Crystal record: CaAu2Sn7 (I4/mmm)

CaAu2Sn7 was derived from CaIr2In7 (I4/mmm; itself a constructed crystal) by replacing In by Sn, then replacing Ir by Au.

How was it computed?
Our DFT code relaxed the cell in r2SCAN, with our DFT code's soft PAW datasets, plane waves to 500 eV, Gaussian smearing of 0.1 eV. A copy was also relaxed with PBEsol (our DFT code), the machine-learned potential MACE-MPA-0 and BLYP (VASP).

Computing times, on virtual CPUs of a shared AMD EPYC server
Method | k-points | One run
r2SCAN (our DFT code) | 7×7×7 | 1.7 min on 1 CPU
r2SCAN (VASP) | 7×7×7 | not given
PBEsol (our DFT code) | 7×7×7 | 60 s on 1 CPU
BLYP (VASP) | 7×7×7 | not given
MS-B86bl (VASP) | 7×7×7 | not given
r2SCAN+rVV10 (our DFT code) | 7×7×7 | 81 s on 1 CPU
HSE12 (our DFT code) | 7×7×7 | 1.8 min on 16 CPUs
HSE06 (our DFT code) | 7×7×7 | 1.8 min on 16 CPUs
MACE-MPA-0 | n/a | under 1 s on 1 CPU
One run is the wall time to compute the 10-atom cell from scratch, at fixed geometry with those k-points, plus any analysis of its bands, orbitals and charges, which differs between methods.

The density of states is a broadened average over interpolated bands, and can be 20% or more from the value at the Fermi level itself.

What does the calculation predict?
Formation energy (eV/atom): r2SCAN gives −0.105, PBEsol gives −0.225, MACE-MPA-0 gives −0.179, BLYP gives −0.093
Volume per atom (Å³): r2SCAN gives 26.24, PBEsol gives 25.58, MACE-MPA-0 gives 26.84, BLYP gives 29.33
Bulk modulus (GPa): PBEsol gives 62
Density of states at E_F (states/eV per atom): r2SCAN gives 0.42, PBEsol gives 0.49, BLYP gives 0.54
Highest phonon at Γ (cm⁻¹): PBEsol gives 159, MACE-MPA-0 gives 138

It has no band gap in r2SCAN. It has none in HSE12 or HSE06 either.

What is known of its stability?
At 0 K, MACE-MPA-0 finds almost no stiffness against one strain.

Where are the atoms?
data_CaAu2Sn7
_symmetry_space_group_name_H-M 'I4/mmm'
_symmetry_Int_Tables_number 139
_cell_length_a 4.702
_cell_length_b 4.702
_cell_length_c 23.741
_cell_angle_alpha 90
_cell_angle_beta 90
_cell_angle_gamma 90
loop_
_atom_site_label
_atom_site_fract_x
_atom_site_fract_y
_atom_site_fract_z
Ca1 0 0 0
Sn1 0 0 0.5
Sn2 0 0.5 0.25
Sn3 0 0.5 0.1046
Au1 0 0 0.1787